Relaxed surfaces of MnNi2 (P4/mmm)

Miller indices refer to the conventional cell with roughly a = 3.6 Å, c = 10.6 Å. A slab's termination, or an adsorbate's site, needn't be the most stable one. Unless it was free, the lattice is the bulk crystal's, which may come from another functional.

A (113) slab with H added as an adsorbate (HMn16Ni32, net moment 42.6 μB), relaxed in RPBE with the first 24 atoms held:
49
Lattice="5.1249 0 0 2.5625 13.2796 0 0 0 20.559" pbc="T T F"
Mn 5.125 2.961 5.835
Mn 2.562 11.795 5.808
Mn 5.125 11.819 5.82
Ni 1.285 0.762 5.949
Ni 3.84 0.762 5.949
Mn 2.562 7.371 5.883
Ni 3.847 9.578 5.927
Ni 6.403 9.578 5.927
Ni 2.562 2.966 5.966
Ni 1.283 5.159 5.975
Ni 3.842 5.159 5.975
Ni 5.125 7.368 5.981
Mn 2.562 1.461 7.995
Ni 5.125 1.477 7.972
Ni 1.27 3.669 7.991
Ni 3.855 3.669 7.991
Ni 2.562 5.892 8
Mn 5.125 5.887 8.017
Ni 3.84 8.087 8.008
Ni 6.41 8.087 8.008
Mn 2.562 10.311 7.957
Mn 5.125 10.311 7.957
Ni 3.843 12.526 7.954
Ni 6.407 12.526 7.954
Ni 3.846 11.05 10.049
Mn 2.565 13.253 10.044
Ni 1.273 2.194 10.084
Ni 3.852 2.187 10.063
Mn 2.559 4.392 10.062
Ni 5.123 4.385 10.079
Ni 1.28 6.611 10.102
Ni 3.841 6.601 10.115
Mn 2.562 8.823 10.1
Mn 5.123 8.823 10.103
Ni 6.402 11.051 10.051
Ni 5.125 13.245 10.055
Ni 1.288 0.701 12.081
Ni 3.843 0.687 12.075
Ni 2.553 2.901 12.127
Ni 1.282 5.11 12.098
Ni 3.822 5.099 12.133
Ni 3.839 9.56 12.128
Ni 6.405 9.56 12.128
Ni 2.564 11.766 12.075
Mn 5.118 2.9 12.213
Mn 2.56 7.328 12.234
Mn 5.121 7.338 12.248
Mn 5.123 11.763 12.175
H 3.628 3.748 13.124

A (113) slab with H added as an adsorbate (HMn16Ni32, net moment 42.8 μB), relaxed in RPBE with the first 24 atoms held:
49
Lattice="5.1249 0 0 2.5625 13.2796 0 0 0 20.559" pbc="T T F"
Mn 5.125 2.961 5.835
Mn 2.562 11.795 5.808
Mn 5.125 11.819 5.82
Ni 1.285 0.762 5.949
Ni 3.84 0.762 5.949
Mn 2.562 7.371 5.883
Ni 3.847 9.578 5.927
Ni 6.403 9.578 5.927
Ni 2.562 2.966 5.966
Ni 1.283 5.159 5.975
Ni 3.842 5.159 5.975
Ni 5.125 7.368 5.981
Mn 2.562 1.461 7.995
Ni 5.125 1.477 7.972
Ni 1.27 3.669 7.991
Ni 3.855 3.669 7.991
Ni 2.562 5.892 8
Mn 5.125 5.887 8.017
Ni 3.84 8.087 8.008
Ni 6.41 8.087 8.008
Mn 2.562 10.311 7.957
Mn 5.125 10.311 7.957
Ni 3.843 12.526 7.954
Ni 6.407 12.526 7.954
Mn 2.56 13.246 10.043
Ni 1.269 2.19 10.067
Ni 3.854 2.19 10.066
Mn 2.564 4.402 10.065
Ni 5.125 4.381 10.086
Ni 1.278 6.614 10.102
Ni 3.844 6.623 10.126
Mn 2.559 8.825 10.092
Mn 5.123 8.827 10.088
Ni 6.399 11.034 10.075
Ni 3.846 11.052 10.052
Ni 5.125 13.245 10.054
Ni 1.282 0.703 12.08
Ni 3.84 0.703 12.079
Ni 2.562 2.894 12.09
Ni 1.285 5.091 12.104
Ni 3.842 5.095 12.115
Ni 3.84 9.568 12.103
Ni 2.568 11.779 12.083
Mn 5.123 2.895 12.221
Mn 2.566 7.308 12.225
Mn 5.111 7.337 12.24
Ni 6.414 9.557 12.158
Mn 5.125 11.78 12.181
H 6.434 8.304 13.232

A (113) slab with H added as an adsorbate (HMn16Ni32, net moment 42.8 μB), relaxed in RPBE with the first 24 atoms held:
49
Lattice="5.1249 0 0 2.5625 13.2796 0 0 0 20.559" pbc="T T F"
Mn 5.125 2.961 5.835
Mn 2.562 11.795 5.808
Mn 5.125 11.819 5.82
Ni 1.285 0.762 5.949
Ni 3.84 0.762 5.949
Mn 2.562 7.371 5.883
Ni 3.847 9.578 5.927
Ni 6.403 9.578 5.927
Ni 2.562 2.966 5.966
Ni 1.283 5.159 5.975
Ni 3.842 5.159 5.975
Ni 5.125 7.368 5.981
Mn 2.562 1.461 7.995
Ni 5.125 1.477 7.972
Ni 1.27 3.669 7.991
Ni 3.855 3.669 7.991
Ni 2.562 5.892 8
Mn 5.125 5.887 8.017
Ni 3.84 8.087 8.008
Ni 6.41 8.087 8.008
Mn 2.562 10.311 7.957
Mn 5.125 10.311 7.957
Ni 3.843 12.526 7.954
Ni 6.407 12.526 7.954
Ni 5.125 13.257 10.048
Ni 1.271 2.188 10.07
Ni 3.854 2.188 10.07
Mn 2.562 4.397 10.067
Ni 5.125 4.386 10.084
Ni 1.281 6.616 10.103
Ni 3.844 6.616 10.103
Mn 2.562 8.828 10.1
Mn 5.125 8.83 10.103
Ni 3.848 11.055 10.05
Ni 6.402 11.055 10.05
Mn 2.562 13.257 10.053
Ni 1.274 0.696 12.129
Ni 3.851 0.696 12.129
Ni 2.562 2.913 12.091
Ni 1.283 5.107 12.107
Ni 3.842 5.107 12.107
Ni 3.843 9.563 12.123
Ni 6.407 9.563 12.123
Ni 2.562 11.761 12.077
Mn 5.125 2.904 12.208
Mn 2.562 7.322 12.24
Mn 5.125 11.772 12.173
Mn 5.125 7.351 12.253
H 2.562 0.19 13.09

A (113) slab with N added as an adsorbate (Mn16NNi32, net moment 43.1 μB), relaxed in RPBE with the first 24 atoms held:
49
Lattice="5.1249 0 0 2.5625 13.2796 0 0 0 20.559" pbc="T T F"
Mn 5.125 2.961 5.835
Mn 2.562 11.795 5.808
Mn 5.125 11.819 5.82
Ni 1.285 0.762 5.949
Ni 3.84 0.762 5.949
Mn 2.562 7.371 5.883
Ni 3.847 9.578 5.927
Ni 6.403 9.578 5.927
Ni 2.562 2.966 5.966
Ni 1.283 5.159 5.975
Ni 3.842 5.159 5.975
Ni 5.125 7.368 5.981
Mn 2.562 1.461 7.995
Ni 5.125 1.477 7.972
Ni 1.27 3.669 7.991
Ni 3.855 3.669 7.991
Ni 2.562 5.892 8
Mn 5.125 5.887 8.017
Ni 3.84 8.087 8.008
Ni 6.41 8.087 8.008
Mn 2.562 10.311 7.957
Mn 5.125 10.311 7.957
Ni 3.843 12.526 7.954
Ni 6.407 12.526 7.954
Ni 3.846 11.054 10.049
Mn 2.56 13.253 10.041
Ni 1.27 2.19 10.06
Ni 3.852 2.192 10.063
Mn 2.56 4.401 10.065
Ni 5.136 4.383 10.096
Ni 1.279 6.611 10.087
Ni 3.845 6.628 10.129
Mn 2.559 8.826 10.098
Mn 5.125 8.822 10.102
Ni 6.401 11.055 10.051
Ni 5.123 13.247 10.054
Ni 1.282 0.696 12.077
Ni 3.839 0.696 12.078
Ni 2.556 2.881 12.075
Ni 3.832 5.066 12.087
Ni 3.843 9.561 12.107
Ni 6.413 9.594 12.107
Ni 2.564 11.776 12.077
Mn 5.12 2.879 12.21
Ni 1.282 5.083 12.195
Mn 2.62 7.366 12.246
Mn 5.123 11.781 12.178
Mn 5.085 7.356 12.256
N 1.303 6.601 13.201

A (113) slab with N added as an adsorbate (Mn16NNi32, net moment 43.1 μB), relaxed in RPBE with the first 24 atoms held:
49
Lattice="5.1249 0 0 2.5625 13.2796 0 0 0 20.559" pbc="T T F"
Mn 5.125 2.961 5.835
Mn 2.562 11.795 5.808
Mn 5.125 11.819 5.82
Ni 1.285 0.762 5.949
Ni 3.84 0.762 5.949
Mn 2.562 7.371 5.883
Ni 3.847 9.578 5.927
Ni 6.403 9.578 5.927
Ni 2.562 2.966 5.966
Ni 1.283 5.159 5.975
Ni 3.842 5.159 5.975
Ni 5.125 7.368 5.981
Mn 2.562 1.461 7.995
Ni 5.125 1.477 7.972
Ni 1.27 3.669 7.991
Ni 3.855 3.669 7.991
Ni 2.562 5.892 8
Mn 5.125 5.887 8.017
Ni 3.84 8.087 8.008
Ni 6.41 8.087 8.008
Mn 2.562 10.311 7.957
Mn 5.125 10.311 7.957
Ni 3.843 12.526 7.954
Ni 6.407 12.526 7.954
Ni 3.847 11.055 10.049
Mn 2.559 13.248 10.041
Ni 1.271 2.19 10.064
Ni 3.855 2.191 10.064
Mn 2.564 4.398 10.061
Ni 5.127 4.379 10.084
Ni 1.28 6.613 10.106
Ni 3.848 6.616 10.11
Mn 2.563 8.822 10.1
Mn 5.122 8.823 10.095
Ni 6.398 11.032 10.075
Ni 5.125 13.246 10.053
Ni 1.28 0.705 12.076
Ni 3.84 0.707 12.077
Ni 2.561 2.894 12.081
Ni 1.291 5.09 12.099
Ni 3.84 5.102 12.105
Ni 3.838 9.593 12.098
Ni 2.561 11.785 12.079
Mn 5.124 2.899 12.217
Ni 6.426 9.584 12.215
Mn 5.123 11.79 12.176
Mn 2.601 7.288 12.264
Mn 5.085 7.325 12.269
N 6.416 8.069 13.243

A (113) slab with N added as an adsorbate (Mn16NNi32, net moment 40.7 μB), relaxed in RPBE with the first 24 atoms held:
49
Lattice="5.1249 0 0 2.5625 13.2796 0 0 0 20.559" pbc="T T F"
Mn 5.125 2.961 5.835
Mn 2.562 11.795 5.808
Mn 5.125 11.819 5.82
Ni 1.285 0.762 5.949
Ni 3.84 0.762 5.949
Mn 2.562 7.371 5.883
Ni 3.847 9.578 5.927
Ni 6.403 9.578 5.927
Ni 2.562 2.966 5.966
Ni 1.283 5.159 5.975
Ni 3.842 5.159 5.975
Ni 5.125 7.368 5.981
Mn 2.562 1.461 7.995
Ni 5.125 1.477 7.972
Ni 1.27 3.669 7.991
Ni 3.855 3.669 7.991
Ni 2.562 5.892 8
Mn 5.125 5.887 8.017
Ni 3.84 8.087 8.008
Ni 6.41 8.087 8.008
Mn 2.562 10.311 7.957
Mn 5.125 10.311 7.957
Ni 3.843 12.526 7.954
Ni 6.407 12.526 7.954
Ni 5.125 13.253 10.028
Ni 1.27 2.178 10.081
Ni 3.855 2.178 10.081
Mn 2.562 4.398 10.059
Ni 5.125 4.384 10.084
Ni 1.279 6.614 10.101
Ni 3.846 6.614 10.101
Mn 2.562 8.82 10.097
Mn 5.125 8.828 10.107
Ni 3.848 11.052 10.052
Ni 6.402 11.052 10.052
Mn 2.562 13.251 10.054
Ni 2.562 2.95 12.082
Ni 1.285 5.112 12.106
Ni 3.84 5.112 12.106
Ni 3.841 9.539 12.132
Ni 6.409 9.539 12.132
Ni 2.562 11.718 12.059
Mn 5.125 11.667 12.144
Ni 1.266 0.701 12.162
Ni 3.859 0.701 12.162
Mn 5.125 2.927 12.214
Mn 2.562 7.308 12.241
Mn 5.125 7.338 12.256
N 5.125 13.145 13.085
